Relaxed structures: Im-3m Mo(100) on I-4 Ni3P(100)

4 cells of Mo(100) on 1 of Ni3P(100), with [01-1] along [001]; the film is strained by −0.7% and −3.1% in the plane and +1.3% along its normal. The learned potential PET-MAD placed the film on the substrate, for up to three pairs of terminations. DFT then relaxed up to 6 Å on each side of the interface, with the rest of the substrate held and the rest of the film rigid, and the same atoms of each slab alone.

The interface (Mo32Ni36P12), relaxed in r2SCAN+rVV10:
80
Lattice="4.317 0 0 0 8.8444 0 0 0 38.4" pbc="T T F"
Ni 3.401 4.179 6.822
P 1.21 4.075 7.127
Ni 2.245 2.032 7.16
Ni 4.223 7.16 7.442
P 3.422 0.341 7.718
Ni 2.168 5.882 7.924
Ni 0.069 2.45 8.233
Ni 1.215 0.226 8.509
Ni 4.313 5.095 8.845
Ni 2.208 3.48 9.115
P 0.996 6.961 9.345
Ni 3.107 7.666 9.515
Ni 3.163 1.199 9.986
P 1.029 1.884 10.131
Ni 2.214 5.412 10.47
Ni 4.29 3.704 10.76
Ni 1.174 8.581 10.935
Ni 4.312 6.385 11.247
P 3.319 8.438 11.643
Ni 2.179 2.91 11.698
Ni 0.021 1.487 12.209
P 1.162 4.849 12.257
Ni 2.137 6.896 12.671
Ni 3.338 4.709 12.967
Ni 2.119 0.679 13.171
Ni 0.04 7.857 13.479
P 3.155 2.522 13.731
Ni 0.979 3.231 13.871
Ni 0.983 5.628 14.432
P 3.156 6.335 14.582
Ni 0.036 0.983 14.803
Ni 2.102 8.152 15.139
Ni 3.297 4.163 15.355
Ni 2.156 1.914 15.643
P 1.128 4.088 16.03
Ni 0.029 7.329 16.099
P 3.324 0.345 16.634
Ni 2.167 5.988 16.658
Ni 0.036 2.458 16.937
Ni 1.15 0.178 17.525
Ni 0.001 5.21 17.645
Ni 2.219 3.544 17.802
Ni 3.288 7.657 18.331
P 1.065 6.985 18.394
Ni 3.113 1.255 18.65
P 1.087 1.951 18.804
Ni 2.326 5.436 19.259
Ni 4.128 3.613 19.378
Mo 0.038 5.869 20.534
Mo 2.075 3.352 20.64
Mo 2.06 7.963 20.553
Mo 0.009 1.173 20.789
Mo 2.149 5.642 22.088
Mo 4.265 3.457 22.162
Mo 4.283 7.84 22.199
Mo 2.127 1.223 22.254
Mo 4.29 5.658 23.741
Mo 4.285 1.236 23.835
Mo 2.126 3.456 23.784
Mo 2.131 7.862 23.792
Mo 4.287 3.451 25.328
Mo 2.124 5.655 25.309
Mo 4.287 7.859 25.338
Mo 2.123 1.236 25.355
Mo 4.286 1.236 26.958
Mo 2.127 3.447 26.958
Mo 4.286 5.658 26.958
Mo 2.127 7.869 26.958
Mo 2.128 1.236 28.519
Mo 4.286 3.447 28.519
Mo 2.128 5.659 28.519
Mo 4.286 7.87 28.519
Mo 4.289 1.235 30.195
Mo 2.13 3.446 30.195
Mo 4.289 5.657 30.195
Mo 2.13 7.868 30.195
Mo 2.136 1.237 31.599
Mo 4.295 3.448 31.599
Mo 2.136 5.659 31.599
Mo 4.295 7.87 31.599

The strained slab of Im-3m Mo(100) alone (Mo32), relaxed in r2SCAN+rVV10:
32
Lattice="4.317 0 0 0 8.8444 0 0 0 24" pbc="T T F"
Mo 4.253 6.001 6.546
Mo 2.092 7.665 6.546
Mo 4.251 1.262 6.632
Mo 2.09 3.557 6.632
Mo 2.092 1.328 7.987
Mo 4.25 3.494 7.986
Mo 2.092 5.687 8.056
Mo 4.251 7.979 8.056
Mo 4.25 1.317 9.691
Mo 2.092 3.505 9.691
Mo 4.25 5.718 9.665
Mo 2.092 7.947 9.665
Mo 2.092 1.304 11.205
Mo 4.25 3.518 11.205
Mo 2.092 5.725 11.215
Mo 4.25 7.941 11.215
Mo 4.25 1.305 12.833
Mo 2.092 3.516 12.833
Mo 4.25 5.728 12.833
Mo 2.092 7.939 12.833
Mo 2.092 1.306 14.394
Mo 4.251 3.517 14.394
Mo 2.092 5.728 14.394
Mo 4.251 7.939 14.394
Mo 4.253 1.304 16.07
Mo 2.095 3.515 16.07
Mo 4.253 5.727 16.07
Mo 2.095 7.938 16.07
Mo 2.101 1.307 17.474
Mo 4.259 3.518 17.474
Mo 2.101 5.729 17.474
Mo 4.259 7.94 17.474

The interface (Mo32Ni36P12), relaxed in r2SCAN+rVV10:
80
Lattice="4.317 0 0 0 8.8444 0 0 0 38.4" pbc="T T F"
P 3.195 6.288 6.818
Ni 1.03 5.646 6.865
Ni 0.146 0.736 7.283
Ni 3.322 4.198 7.545
Ni 2.172 8.129 7.466
Ni 2.152 1.914 7.893
P 1.167 3.877 8.095
Ni 0.027 7.311 8.402
P 3.283 0.425 8.951
Ni 2.232 5.891 8.958
Ni 4.286 2.471 9.245
Ni 1.149 0.275 9.653
Ni 0.031 5.042 9.785
Ni 2.172 3.462 10.06
P 0.997 6.918 10.4
Ni 3.135 7.668 10.554
Ni 3.14 1.222 11.077
P 0.995 1.925 11.203
Ni 2.211 5.383 11.495
Ni 4.277 3.747 11.778
Ni 1.18 8.558 11.991
Ni 4.296 6.371 12.287
Ni 2.18 2.935 12.748
P 3.321 8.418 12.7
Ni 0.021 1.487 13.274
P 1.162 4.849 13.322
Ni 2.137 6.896 13.735
Ni 3.341 4.708 14.04
Ni 2.122 0.677 14.234
Ni 0.04 7.864 14.534
P 3.166 2.516 14.789
Ni 0.99 3.228 14.914
Ni 0.982 5.608 15.53
P 3.152 6.323 15.636
Ni 0.015 0.977 15.92
Ni 2.115 8.183 16.213
Ni 3.417 4.092 16.423
Ni 2.125 1.954 16.699
P 1.254 3.931 17.108
Ni 4.307 7.441 17.104
Ni 2.271 5.874 17.693
P 3.311 0.564 17.851
Ni 0.047 2.46 18.277
Ni 1.15 0.333 18.411
Ni 0.073 4.946 18.64
P 0.854 6.872 18.996
Ni 2.306 3.641 19.089
Ni 2.966 7.79 19.272
Mo 2.71 1.39 20.392
Mo 0.34 3.407 20.644
Mo 2.642 5.762 20.666
Mo 0.651 8.293 20.812
Mo 0.506 5.812 22.148
Mo 2.628 3.627 22.157
Mo 2.738 8.046 22.216
Mo 0.531 1.459 22.255
Mo 2.684 1.43 23.816
Mo 0.509 3.633 23.801
Mo 2.679 5.835 23.819
Mo 0.542 8.045 23.829
Mo 0.52 5.842 25.335
Mo 0.524 1.418 25.372
Mo 2.676 3.629 25.356
Mo 2.684 8.052 25.36
Mo 2.685 1.423 26.977
Mo 0.526 3.634 26.977
Mo 2.685 5.845 26.977
Mo 0.526 8.056 26.977
Mo 0.527 1.423 28.538
Mo 2.685 3.634 28.538
Mo 0.527 5.846 28.538
Mo 2.685 8.057 28.538
Mo 2.688 1.422 30.214
Mo 0.529 3.633 30.214
Mo 2.688 5.844 30.214
Mo 0.529 8.055 30.214
Mo 0.535 1.424 31.618
Mo 2.693 3.635 31.618
Mo 0.535 5.846 31.618
Mo 2.693 8.058 31.618

The interface (Mo32Ni36P12), relaxed in r2SCAN+rVV10:
80
Lattice="4.317 0 0 0 8.8444 0 0 0 38.4" pbc="T T F"
Ni 2.088 0.785 6.891
P 3.296 2.484 7.016
Ni 0.014 7.9 7.107
Ni 1.065 3.146 7.3
Ni 1.03 5.646 7.836
P 3.157 6.294 7.789
Ni 0.072 1.024 8.272
Ni 3.3 4.184 8.458
Ni 2.099 8.048 8.552
Ni 2.21 1.985 9.097
P 1.157 4.016 9.341
Ni 4.299 7.286 9.513
P 3.307 0.39 10.049
Ni 2.205 5.877 10.002
Ni 4.314 2.51 10.422
Ni 1.151 0.282 10.734
Ni 4.289 5.062 10.903
Ni 2.187 3.45 11.229
P 0.983 6.924 11.485
Ni 3.108 7.645 11.653
Ni 3.137 1.191 12.193
P 0.996 1.9 12.333
Ni 2.198 5.409 12.585
Ni 4.277 3.743 12.893
Ni 1.18 8.558 13.097
Ni 4.296 6.371 13.393
P 3.321 8.418 13.806
Ni 2.18 2.935 13.855
Ni 0.042 1.474 14.361
P 1.168 4.884 14.437
Ni 2.138 6.877 14.897
Ni 3.345 4.725 15.137
Ni 2.156 0.579 15.428
Ni 0.028 7.79 15.654
P 3.134 2.553 15.816
Ni 0.945 3.281 15.98
Ni 0.088 1.015 16.828
Ni 0.998 5.595 16.753
P 3.208 6.293 16.864
Ni 3.289 4.149 17.522
Ni 1.897 7.865 17.454
Ni 2.12 1.97 17.668
P 1.047 3.839 18.248
P 3.386 0.258 18.491
Ni 4.098 7.061 18.835
Ni 2.031 5.556 19.069
Ni 4.05 2.364 19.151
Ni 1.367 0.476 19.346
Mo 4.083 4.853 20.424
Mo 1.893 2.841 20.455
Mo 1.789 7.257 20.662
Mo 3.782 0.469 20.819
Mo 1.831 5.002 22.024
Mo 3.985 2.792 22.055
Mo 3.959 7.144 22.149
Mo 1.734 0.588 22.207
Mo 1.8 2.798 23.689
Mo 3.969 4.978 23.683
Mo 3.938 0.576 23.792
Mo 1.796 7.19 23.763
Mo 1.801 0.562 25.306
Mo 3.963 2.785 25.264
Mo 1.811 4.979 25.26
Mo 3.959 7.195 25.285
Mo 3.961 0.566 26.905
Mo 1.803 2.777 26.905
Mo 3.961 4.989 26.905
Mo 1.803 7.2 26.905
Mo 1.803 0.567 28.466
Mo 3.962 2.778 28.466
Mo 1.803 4.989 28.466
Mo 3.962 7.2 28.466
Mo 3.964 0.566 30.142
Mo 1.806 2.777 30.142
Mo 3.964 4.988 30.142
Mo 1.806 7.199 30.142
Mo 1.811 0.568 31.546
Mo 3.97 2.779 31.546
Mo 1.811 4.99 31.546
Mo 3.97 7.201 31.546
